Relaxed structures from a DFT study of the aqueous cleavage of the Si-N bond of SiH2(NH2)-NHSiH3 (a cluster model of hydrogen-rich nitride or polysilazane) by F⁻; 3 further explicit waters

They can include metastable forms and fragments. Learned potentials proposed many of the starting structures.

The reactants' complex (1 F, 14 H, 2 N, 3 O and 2 Si atoms, charge -1, singlet), relaxed in B3LYP-D4 in a continuum of water:
22
pbc="F F F"
N 1.243 1.327 -2.019
Si 1.381 -0.306 -1.445
N 0 -0.713 -0.51
Si -1.041 -2.082 -0.605
F -0.493 0.962 1.788
O 0.448 2.921 0.283
O 1.322 -0.62 2.789
O -3.039 0.446 1.861
H 0.499 1.527 -2.691
H 2.105 1.774 -2.34
H 2.65 -0.311 -0.671
H 1.471 -1.338 -2.511
H -0.189 -0.087 0.292
H -0.783 -3.092 0.459
H -0.85 -2.741 -1.921
H -2.463 -1.667 -0.464
H 1.584 -1.169 2.036
H 0.73 2.421 -0.519
H 0.082 2.219 0.879
H 0.626 -0.012 2.417
H -3.222 -0.092 1.077
H -2.061 0.634 1.817

The products' complex (1 F, 14 H, 2 N, 3 O and 2 Si atoms, charge -1, singlet), relaxed in B3LYP-D4 in a continuum of water:
22
pbc="F F F"
N 0.211 -0.669 2.084
Si 0.383 -1.933 0.326
N -0.697 1.637 0.083
Si -2.261 1.614 -0.631
F 0.393 -3.141 -0.921
O 2.81 0.897 0.51
O 0.297 -0.233 -2.952
O 1.015 -0.697 -0.498
H -0.276 -1.125 2.86
H 1.125 -0.369 2.433
H 1.241 -2.762 1.221
H -1.095 -2.039 0.495
H 0.587 -0.458 -2.005
H -3.145 2.56 0.1
H -2.8 0.236 -0.512
H -2.33 1.991 -2.074
H -0.212 2.529 0.168
H -0.04 0.889 -0.189
H -0.309 0.18 1.836
H 2.316 1.545 1.031
H 0.686 -0.927 -3.503
H 2.101 0.274 0.138

An intermediate (1 F, 14 H, 2 N, 3 O and 2 Si atoms, charge -1, singlet), relaxed in B3LYP-D4 in a continuum of water:
22
pbc="F F F"
N -0.494 -0.461 1.902
Si 0.095 1.04 1.168
N 0.4 1.214 -0.57
Si -0.69 2.107 -1.572
F 1.781 0.389 1.35
O -1.308 -2.48 0.185
O 0.354 -1.455 -1.756
O 2.601 -1.786 -0.054
H 0.159 -0.965 2.502
H -1.387 -0.369 2.384
H 0.507 2.182 2.05
H -1.363 1.555 0.974
H 1.381 1.239 -0.852
H -0.059 2.255 -2.913
H -1.008 3.476 -1.079
H -1.979 1.391 -1.747
H -2.252 -2.331 0.03
H -1.023 -1.731 0.794
H -0.293 -1.923 -1.177
H 0.334 -0.536 -1.397
H 2.359 -1.013 0.502
H 1.885 -1.798 -0.725

An intermediate (1 F, 14 H, 2 N, 3 O and 2 Si atoms, charge -1, singlet), relaxed in B3LYP-D4 in a continuum of water:
22
pbc="F F F"
N -0.455 2.133 -0.945
Si -1.467 0.859 -0.326
N -0.022 -0.51 -0.919
Si -0.616 -2.183 -0.95
F -2.672 1.963 0.224
O 2.025 -0.311 0.92
O 1.718 2.304 1.007
O 0.528 -1.665 2.553
H 0.197 1.953 -1.705
H -0.897 3.042 -1.075
H -1.24 0.319 1.037
H -2.421 0.112 -1.192
H 0.805 -0.421 -0.252
H -1.272 -2.414 -2.257
H 0.508 -3.131 -0.774
H -1.592 -2.349 0.149
H 1.146 -1.155 1.922
H 2.854 -0.723 0.637
H 1.918 1.316 0.996
H 0.96 2.374 0.383
H -0.34 -1.26 2.414
H 0.334 -0.254 -1.847

An intermediate (1 F, 14 H, 2 N, 3 O and 2 Si atoms, charge -1, singlet), relaxed in B3LYP-D4 in a continuum of water:
22
pbc="F F F"
N 0.756 -1.6 0.749
Si -1.062 -0.851 1.153
N -1.143 -0.162 -0.438
Si -2.419 0.805 -1.073
F -2.632 -0.209 1.56
O 2.425 0.477 -0.141
O 1.285 2.155 1.485
O 1.339 -0.234 -2.372
H 1.454 -0.863 0.468
H 1.128 -2.079 1.574
H -0.423 -0.117 2.284
H -1.511 -2.245 1.422
H -0.342 -0.266 -1.066
H -2.026 1.186 -2.458
H -2.66 2.065 -0.319
H -3.724 0.095 -1.16
H 0.651 1.598 1.962
H 1.204 0.566 -2.899
H 0.734 -2.297 -0.002
H 1.822 0.078 -1.526
H 1.761 1.508 0.859
H 3.385 0.387 -0.062

An intermediate (1 F, 14 H, 2 N, 3 O and 2 Si atoms, charge -1, singlet), relaxed in B3LYP-D4 in a continuum of water:
22
pbc="F F F"
N -0.513 -0.787 1.497
Si -0.375 -1.345 -0.488
N -0.171 0.45 -0.95
Si -1.57 1.237 -1.571
F -0.538 -2.994 0.159
O 0.742 2.122 1.055
O 2.801 0.205 1.311
O 1.394 -1.481 -0.268
H 0.385 -0.557 1.93
H -0.924 -1.549 2.039
H -0.349 -1.883 -1.926
H -1.91 -1.188 -0.458
H 0.998 2.94 0.602
H -1.181 2.549 -2.167
H -2.31 0.495 -2.635
H -2.542 1.517 -0.481
H 2.192 0.974 1.315
H 1.633 -2.4 -0.087
H -1.119 0.028 1.614
H 0.381 1.525 0.325
H 2.325 -0.444 0.726
H 0.652 0.586 -1.541

An intermediate (1 F, 14 H, 2 N, 3 O and 2 Si atoms, charge -1, singlet), relaxed in B3LYP-D4 in a continuum of water:
22
pbc="F F F"
N 0.297 -0.253 1.629
Si 1.337 0.557 0.091
N -0.429 0.354 -1.001
Si -1.448 1.801 -0.978
F 2.032 1.226 -1.353
O -1.742 -1.719 0.303
O 0.176 -3.165 -0.699
O 2.791 0.647 1.064
H -0.547 -0.781 1.33
H 0.901 -0.905 2.135
H 1.647 -0.855 -0.343
H 0.811 1.91 0.519
H -0.973 -0.47 -0.62
H -2.647 1.589 -1.83
H -0.691 2.96 -1.496
H -1.883 2.029 0.416
H -2.66 -1.849 0.025
H 2.912 1.518 1.466
H -0.002 0.454 2.306
H -0.626 -2.656 -0.331
H 0.881 -2.495 -0.68
H -0.138 0.104 -1.951

A reactant or product on its own (8 H, 2 N and 2 Si atoms, singlet), relaxed in B3LYP-D4 in a continuum of water:
12
pbc="F F F"
N -1.496 0.924 0.616
Si -0.442 -0.297 1.202
N 0.944 -0.371 0.175
Si 0.992 -0.243 -1.549
H -1.202 1.899 0.581
H -2.5 0.853 0.778
H 0.1 -0.113 2.577
H -1.268 -1.534 1.195
H 1.845 -0.466 0.645
H 2.218 -0.917 -2.048
H -0.207 -0.897 -2.131
H 1.016 1.162 -2.04

A reactant or product on its own (1 F, 4 H, 1 N and 1 Si atoms, singlet), relaxed in B3LYP-D4 in a continuum of water:
7
pbc="F F F"
N -0.491 -0.58 0.727
Si 0.237 0.271 -0.54
F 1.192 1.509 -0.042
H 0.013 -1.276 1.274
H -1.303 -0.222 1.228
H 1.148 -0.622 -1.28
H -0.797 0.92 -1.367
